Relaxed surfaces of Mn6Si2B (P-62m)

Miller indices refer to the conventional cell with roughly a = 6.2 Å, c = 2.9 Å. A slab's termination, or an adsorbate's site, needn't be the most stable one. Unless it was free, the lattice is the bulk crystal's, which may come from another functional.

A (11-21) slab (5 B, 30 Mn and 10 Si atoms, net moment 96.1 μB), relaxed in r2SCAN with the first 15 atoms held:
45
Lattice="7.0693 0 0 -1.54 6.8995 0 0 0 24.2589" pbc="T T F"
B 1.995 2.489 10.453
Mn 3.351 4.182 10.492
Si 5.529 1.019 11.558
Si -0.21 5.618 11.558
Mn 5.602 3.49 11.786
Mn 2.186 6.227 11.786
Mn 3.351 2.055 12.09
Mn 1.275 3.719 12.09
Mn 0.856 1.068 12.206
B 3.324 4.148 12.662
Mn 4.681 5.841 12.701
Si 2.659 0.378 13.766
Si -0.21 2.678 13.766
Mn 5.055 0.987 13.994
Mn -0.138 5.149 13.994
Si 4.192 2.294 7.087
Si 1.325 4.591 7.087
Mn 2.935 0.168 7.372
Mn -0.475 2.901 7.372
Mn 5.683 0.435 7.651
Mn -0.814 5.641 7.651
Mn 3.69 4.604 7.81
B 0.668 0.833 8.225
Mn 2.043 2.549 8.257
Si 5.522 3.955 9.357
Si 2.657 6.251 9.357
Mn 4.263 1.832 9.587
Mn 0.859 4.56 9.587
Mn 2.017 0.396 9.87
Mn -0.053 2.055 9.87
Mn 5.053 6.305 9.974
Mn 4.685 3.706 14.304
Mn 2.596 5.38 14.304
Mn 2.195 2.738 14.448
Mn 0.476 0.594 14.845
B 4.659 5.813 14.859
Si 4.016 2.031 16.084
Si 1.108 4.362 16.084
Mn 6.408 2.594 16.179
Mn 1.136 6.819 16.179
Mn 5.501 0.125 16.578
Mn 3.51 4.38 16.59
Mn -1.076 5.396 16.578
B 0.507 0.633 16.894
Mn 1.796 2.241 17.165

A (20-21) slab (5 B, 30 Mn and 10 Si atoms, net moment 96.4 μB), relaxed in r2SCAN with the first 17 atoms held:
45
Lattice="6.3698 0 0 3.1849 8.2482 0 0 0 23.9308" pbc="T T F"
Mn 5.106 2.604 10.037
Mn 4.834 0 10.639
Mn 8.291 5.645 11.241
Si 3.185 3.509 11.323
Mn 3.953 7.359 11.628
Mn 2.527 1.14 11.664
B 6.37 1.14 11.664
Mn 7.138 3.169 11.701
Si 6.37 7.018 12.006
Mn 5.106 4.883 12.088
Mn 4.834 2.279 12.69
Mn 8.291 7.924 13.292
Si 3.185 5.789 13.373
Mn 0.768 1.39 13.679
Mn 2.527 3.419 13.715
B 6.37 3.419 13.715
Mn 7.138 5.448 13.751
Si 6.41 7.097 7.129
Mn 1.966 0.984 7.225
Mn 3.957 2.809 7.51
Mn 3.914 6.795 7.514
Mn 5.68 4.79 7.619
Si 6.35 2.387 7.807
B 3.217 4.73 7.775
Mn 5.021 0.313 8.012
Mn 8.034 5.946 8.535
Mn 1.899 3.366 9.07
Si 3.178 1.265 9.318
Mn 0.752 0.878 9.641
Mn 3.964 5.089 9.644
B 3.157 7.087 9.612
Mn 5.711 7.115 9.581
Si 6.401 4.743 9.965
Si 3.181 1.039 14.018
Mn 5.084 7.173 14.181
Mn 4.839 4.574 14.799
Mn 5.03 1.961 15.31
Si 3.168 8.13 15.569
Mn 2.456 5.694 15.712
B 6.463 5.767 15.655
Mn 7.109 3.662 15.8
Mn 7.147 7.738 15.833
Mn 1.977 1.239 16.15
Si 3.241 3.433 16.206
Mn 4.817 6.519 16.76

A (21-31) slab (6 B, 36 Mn and 12 Si atoms, net moment 115.3 μB), relaxed in r2SCAN with the first 20 atoms held:
54
Lattice="7.0693 0 0 -0.2103 8.8392 0 0 0 23.9406" pbc="T T F"
Mn 2.186 7.191 9.904
Mn 5.602 4.54 10.588
Mn 1.275 4.838 10.826
Mn 4.681 7.046 10.887
Si 5.529 2.09 10.985
Mn 3.351 3.227 11.242
B 3.324 5.396 11.272
Mn 3.726 0.51 11.628
Mn 0.856 2.3 11.601
Si 1.119 8.703 11.56
Mn -0.138 6.699 12.312
Mn 6.221 0.365 12.611
Mn 2.605 6.996 12.55
Si 6.859 4.249 12.709
Mn 4.681 5.385 12.966
B 4.654 7.555 12.996
Si 2.659 2.022 13.284
Mn 2.186 4.459 13.325
Mn 5.055 2.669 13.352
Mn 1.402 0.018 14.036
Mn 2.92 0.165 7.249
Mn 5.743 0.855 7.351
Mn 2.068 2.765 7.439
Si 2.581 6.484 7.479
Mn 0.468 7.72 7.753
B 0.774 0.979 7.929
Si 5.451 4.242 8.073
Mn 0.733 5.032 8.223
Mn 4.972 6.775 8.151
Mn 4.219 2.34 8.927
Mn 6.997 2.648 9.032
Mn 3.328 4.861 9.105
Si 4.022 8.767 9.284
Mn 2.038 1.055 9.566
B 1.97 3.214 9.59
Mn 6.609 0.142 9.848
Si 6.832 6.559 9.835
Mn 4.141 0.339 14.311
Mn 0.481 2.495 14.272
Si 1.14 6.413 14.444
Mn 6.005 7.527 14.649
B 6.219 0.879 14.687
Mn 3.484 6.706 15.025
Si 4.072 4.278 15.145
Mn 6.531 4.79 15.099
Mn 2.688 2.203 15.75
Mn 5.514 2.487 16.068
Mn 1.856 4.703 16.134
B 0.57 3.051 16.233
Si 2.39 8.568 16.218
Mn 0.458 0.886 16.45
Si 5.193 6.075 16.616
Mn 0.436 7 16.764
Mn 4.821 8.516 16.773

A (21-31) slab (6 B, 36 Mn and 12 Si atoms, net moment 117.2 μB), relaxed in r2SCAN with the first 21 atoms held:
54
Lattice="7.0693 0 0 -0.2103 8.8392 0 0 0 24.6655" pbc="T T F"
Mn 6.595 0.142 10.629
Si 6.859 6.544 10.588
Mn 2.186 7.191 10.657
Mn 5.602 4.54 11.341
Mn 1.275 4.838 11.579
Mn 4.681 7.046 11.64
Si 5.529 2.09 11.738
Mn 3.351 3.227 11.994
B 3.324 5.396 12.025
Si 1.119 8.703 12.312
Mn 3.726 0.51 12.381
Mn 0.856 2.3 12.353
Mn -0.138 6.699 13.065
Mn 2.605 6.996 13.303
Mn 6.221 0.365 13.364
Si 6.859 4.249 13.462
Mn 4.681 5.385 13.719
B 4.654 7.555 13.749
Si 2.659 2.022 14.036
Mn 5.055 2.669 14.105
Mn 2.186 4.459 14.077
Si 4.329 2.422 7.214
Mn 6.756 2.846 7.195
Mn 2.979 0.297 7.871
Mn 5.716 0.55 8.109
Mn 2.145 2.846 8.24
Si 2.648 6.559 8.237
B 0.728 1.116 8.497
Mn 0.541 7.787 8.527
Si 5.373 4.292 8.718
Mn 0.73 5.052 8.884
Mn 5.023 6.765 8.938
Mn 4.257 2.334 9.718
Mn -0.038 2.686 9.828
Mn 3.32 4.881 9.882
Si 3.991 8.747 10.008
Mn 2.011 1.04 10.248
B 2.006 3.206 10.356
Mn 1.366 0.079 14.747
Mn 4.136 0.302 15.034
Mn 0.486 2.535 15.049
Si 1.174 6.485 15.315
B 6.231 0.902 15.398
Mn 6.031 7.551 15.46
Si 3.994 4.176 15.845
Mn 3.593 6.605 15.813
Mn 6.404 4.797 15.852
Mn 2.682 2.085 16.541
Mn 5.478 2.427 16.825
Si 2.252 8.378 16.846
Mn 1.813 4.648 16.872
B 0.485 3.041 17.028
Mn 0.404 0.877 17.212
Mn 4.627 8.704 17.523

A (10-11) slab (8 B, 48 Mn and 16 Si atoms, net moment 153 μB), relaxed in r2SCAN:
72
Lattice="6.3698 0 0 0 12.6224 0 0 0 24.9995" pbc="T T F"
Mn 2.313 11.74 7.156
B 0.08 11.77 7.418
Si 3.201 1.475 7.451
Si 0.036 7.909 7.51
Mn 0.731 1.155 7.783
Mn 3.957 7.601 7.784
Mn 5.34 10.002 8.101
Mn 2.042 3.547 8.211
Mn 1.595 6.295 8.406
Mn 4.833 12.583 8.384
Mn 4.977 2.583 8.805
Mn 1.803 8.994 8.787
Mn 3.96 5.167 9.11
Si 6.365 4.606 9.208
Si 3.242 10.953 9.275
Mn 0.792 11.505 9.285
Mn 2.587 0.758 9.827
B 6.26 0.752 9.823
B 3.139 7.058 9.777
Mn 5.78 7.063 9.848
Si 6.356 9.449 10.34
Si 3.177 3.128 10.351
Mn 0.757 2.621 10.491
Mn 3.958 8.942 10.466
Mn 1.856 5.163 10.83
Mn 5.049 11.492 10.875
Mn 4.823 1.512 11.228
Mn 1.652 7.808 11.187
Mn 5.17 4.176 11.396
Mn 1.985 10.473 11.425
Mn 0.766 0.314 11.788
Mn 3.95 6.62 11.773
Si 0.003 6.217 12.116
Si 3.185 12.528 12.106
B 0.032 2.235 12.512
Mn 2.47 2.235 12.508
B 3.217 8.544 12.487
Mn 5.655 8.545 12.492
Si 3.188 4.562 12.883
Si 0 10.873 12.894
Mn 0.765 4.16 13.226
Mn 3.951 10.465 13.211
Mn 5.17 0.307 13.574
Mn 1.985 6.603 13.604
Mn 4.837 2.971 13.812
Mn 1.638 9.268 13.771
Mn 1.864 11.91 14.124
Mn 5.041 5.617 14.17
Mn 0.773 1.838 14.533
Mn 3.941 8.159 14.508
Si 6.362 7.652 14.649
Si 3.171 1.331 14.66
Mn 2.595 3.716 15.152
B 6.323 3.722 15.223
B 3.075 10.027 15.177
Mn 5.772 10.021 15.172
Mn 3.977 11.897 15.715
Si 0.057 12.449 15.725
Si 3.18 6.174 15.792
Mn 0.775 5.612 15.89
Mn 4.988 1.785 16.212
Mn 1.792 8.196 16.194
Mn 4.78 4.485 16.594
Mn 1.648 10.819 16.616
Mn 5.227 7.232 16.789
Mn 2.155 0.777 16.898
Mn 0.772 3.178 17.215
Mn 3.916 9.625 17.216
Si 3.221 2.87 17.489
Si 0.017 9.305 17.548
B 3.265 11.632 17.581
Mn 5.498 11.662 17.843

A (0001) slab (4 B, 24 Mn and 8 Si atoms, net moment 74.9 μB), relaxed in r2SCAN with the first 18 atoms held:
36
Lattice="6.3698 0 0 -3.1849 5.5164 0 0 0 25.011" pbc="T T F"
B 0 0 10.206
Mn 2.527 0 10.206
Mn -1.264 2.189 10.206
Mn 1.921 3.328 10.206
Mn 4.834 0 11.739
Mn 0.768 1.33 11.739
Si 3.185 1.839 11.739
Si 0 3.678 11.739
Mn -2.417 4.186 11.739
B 0 0 13.272
Mn 2.527 0 13.272
Mn -1.264 2.189 13.272
Mn 1.921 3.328 13.272
Mn 4.834 0 14.805
Mn 0.768 1.33 14.805
Si 3.185 1.839 14.805
Si 0 3.678 14.805
Mn -2.417 4.186 14.805
Mn 2.371 0 7.095
Mn -1.185 2.053 7.095
Mn 1.999 3.463 7.095
B 0 0 7.307
Si 3.185 1.839 8.609
Si 0 3.678 8.609
Mn 4.819 0 8.689
Mn 0.775 1.343 8.689
Mn -2.41 4.174 8.689
B 0 0 16.349
Mn 2.511 0 16.329
Mn -1.256 2.175 16.329
Mn 1.929 3.342 16.329
Si 3.185 1.839 17.807
Si 0 3.678 17.807
Mn 4.767 0 17.86
Mn 0.801 1.388 17.86
Mn -2.384 4.128 17.86

A (30-31) slab (7 B, 42 Mn and 14 Si atoms, net moment 134.3 μB), relaxed in r2SCAN with the first 24 atoms held:
63
Lattice="6.3698 0 0 3.1849 10.7254 0 0 0 25.3186" pbc="T T F"
Mn 7.138 5.943 10.73
Mn 5.106 7.699 10.782
Mn 2.527 3.944 11.082
B 6.37 3.944 11.082
Mn 5.106 0.189 11.383
Mn 0.768 1.945 11.435
Si 3.185 1.684 11.871
Mn 4.834 5.259 11.871
Si 3.185 8.834 11.871
Mn 7.138 8.572 12.307
Mn 5.106 10.329 12.359
Mn 2.527 6.573 12.659
B 6.37 6.573 12.659
Mn 5.106 2.818 12.959
Mn 7.138 4.575 13.012
Si 6.37 0.738 13.448
Si 3.185 4.313 13.448
Mn 4.834 7.888 13.448
Mn 3.953 0.476 13.884
Mn 1.921 2.233 13.936
B 6.37 9.203 14.236
Mn 8.897 9.203 14.236
Mn 5.106 5.448 14.536
Mn 7.138 7.204 14.589
Si 3.303 0.565 7.001
Mn 7.965 8.501 7.127
Mn 0.758 0.624 7.503
Mn 4.897 2.349 7.682
B 3.291 9.342 8.124
Mn 5.62 9.402 8.093
Mn 3.941 7.368 8.224
Mn 1.872 5.682 8.252
Si 6.319 7.105 8.602
Si 3.123 3.628 8.696
Mn 8.057 10.67 8.701
Mn 7.118 3.316 9.13
Mn 5.09 5.052 9.199
Mn 2.56 1.299 9.442
B 6.381 1.303 9.497
Mn 8.286 8.253 9.786
Mn 3.969 10.077 9.936
Mn 4.831 2.644 10.28
Si 3.189 6.185 10.296
Si 6.387 9.8 10.343
Si 6.406 3.385 15.03
Si 3.2 6.917 15.027
Mn 4.835 10.506 15.038
Mn 3.962 3.112 15.402
Mn 1.921 4.882 15.641
Mn 5.669 1.162 15.734
B 3.227 1.121 15.799
Mn 7.147 9.833 16.145
Mn 5.067 8.113 16.172
Mn 1.679 2.402 16.639
Si 6.332 6.019 16.673
Si 3.119 9.692 16.739
Mn 8.285 7.512 17.025
Mn 3.973 5.696 17.077
B 3.216 3.769 17.185
Mn 5.709 3.673 17.375
Mn 5.138 10.672 17.684
Mn 3.92 1.818 17.789
Si 6.334 1.271 18.094
